Relaxed structures: AgNbO3/LaScO3 on PbHf0.75Ge0.25O3(001)

Each layer is strained to the substrate's lattice, and an alloy is one ordered cell. In a superlattice, the layers' middles were held while the interfaces relaxed.

Bulk LaScO3, strained in its (001) plane, started from a⁻a⁻c⁺ tilts (LaScO3), relaxed in r2SCAN:
{"group": "Pnma", "cell": {"a": 5.718, "b": 8.115, "c": 5.718}, "sites": [["La", "4c", 0.0397, 0.75, 0.4903], ["O", "4c", 0.03, 0.25, 0.0977], ["O", "8d", 0.2049, 0.0522, 0.706], ["Sc", "4a", 0, 0, 0]]}

Bulk LaScO3, strained in its (001) plane, started from a⁻a⁻c⁻ tilts (LaScO3), relaxed in r2SCAN:
{"group": "C2/c", "cell": {"a": 9.941, "b": 5.718, "c": 5.718, "beta": 125.1}, "sites": [["La", "4e", 0, 0.2664, 0.75], ["O", "4e", 0, 0.1438, 0.25], ["O", "8f", 0.1896, 0.4999, 0.1896], ["Sc", "4d", 0.25, 0.25, 0.5]]}

A superlattice of the two layers (11 Ag, 13 La, 11 Nb, 72 O and 13 Sc atoms), relaxed in r2SCAN:
120
Lattice="5.718 0 0 0 5.718 0 0 0 47.6632" pbc="T T T"
Sc 2.878 2.859 0.038
O 4.124 1.061 0.144
Nb 5.698 5.681 0.064
O 4.618 4.007 0.151
O 0.441 0.014 1.926
Ag 0.087 2.819 1.894
Ag 2.939 0.055 1.988
O 2.427 2.786 2.026
O 4.508 1.616 3.62
O 4.184 4.451 3.595
Nb 3.143 2.898 3.801
Nb 0.277 5.697 3.957
O 1.308 4.162 4.145
O 1.622 1.244 4.178
O 5.338 0.028 5.808
Ag 0.077 2.817 5.825
O 3.212 2.886 5.813
Ag 2.921 0.006 5.888
O 1.427 1.432 7.496
O 1.432 4.291 7.496
Nb 0 0 7.741
Nb 2.859 2.859 7.741
O 4.286 1.427 7.987
O 4.291 4.286 7.987
O 0.372 0.001 9.677
O 2.487 2.86 9.677
Ag 5.688 2.858 9.677
Ag 2.889 5.717 9.677
O 4.286 1.427 11.366
O 4.291 4.286 11.366
Nb 0 0 11.612
Nb 2.859 2.859 11.612
O 1.427 1.432 11.858
O 1.432 4.291 11.858
Ag 2.829 0.001 13.548
Ag 0.03 2.86 13.548
O 3.231 2.858 13.548
O 5.346 5.717 13.548
O 1.545 1.293 15.193
O 1.308 4.15 15.221
Nb 0.023 0.243 15.473
Nb 2.835 3.097 15.471
O 4.474 1.591 15.736
O 4.1 4.443 15.739
Ag 2.844 0.129 17.339
O 2.475 2.711 17.395
Ag 0.039 2.969 17.374
O 0.371 5.637 17.398
O 4.417 4.099 18.987
O 4.131 1.181 19.146
Nb 5.699 0.158 19.342
Nb 2.911 3.056 19.313
O 1.679 4.449 19.617
O 1.299 1.471 19.668
O 3.284 2.756 21.185
O 5.302 5.467 21.191
La 2.841 0.271 21.432
Ag 5.715 2.983 21.558
O 1.26 1.631 22.909
O 1.837 4.666 23.046
Sc 2.847 2.888 23.321
Sc 0.051 5.671 23.316
O 4.052 1.166 23.604
O 4.512 4.083 23.823
O 0.541 0.175 25.334
La 5.668 2.628 25.322
O 2.313 2.993 25.334
La 2.928 5.5 25.318
O 4.058 1.182 26.936
O 4.555 4.024 26.953
Sc 2.871 2.858 27.368
Sc 0.005 5.716 27.367
O 1.194 1.679 27.801
O 1.691 4.544 27.785
La 2.803 0.226 29.396
O 3.422 2.685 29.403
La 0.059 3.083 29.39
O 5.163 5.547 29.401
O 1.178 1.687 31.009
O 1.681 4.546 31.009
Sc 0 0 31.433
Sc 2.859 2.859 31.433
O 4.037 1.172 31.857
O 4.54 4.031 31.857
O 0.559 0.171 33.462
La 5.662 2.632 33.462
O 2.3 3.03 33.462
La 2.915 5.491 33.462
O 4.037 1.172 35.067
O 4.54 4.031 35.067
Sc 0 0 35.491
Sc 2.859 2.859 35.491
O 1.178 1.687 35.914
O 1.681 4.546 35.914
La 2.803 0.227 37.519
O 3.418 2.688 37.519
La 0.056 3.086 37.519
O 5.159 5.547 37.519
O 1.174 1.681 39.132
O 1.685 4.54 39.131
Sc 2.861 2.848 39.548
Sc 5.716 5.707 39.546
O 4.035 1.157 39.981
O 4.544 4.016 39.983
O 0.553 0.147 41.578
La 5.668 2.608 41.583
O 2.309 3.006 41.579
La 2.912 5.466 41.583
O 4.027 1.118 43.218
O 4.56 3.978 43.229
Sc 2.849 2.82 43.612
Sc 0.017 5.678 43.599
O 1.171 1.652 44.009
O 1.695 4.519 44.001
La 2.819 0.166 45.629
O 3.36 2.664 45.643
La 0.022 3.015 45.635
O 5.232 5.537 45.656
O 1.235 1.436 47.169
O 1.544 4.403 47.159
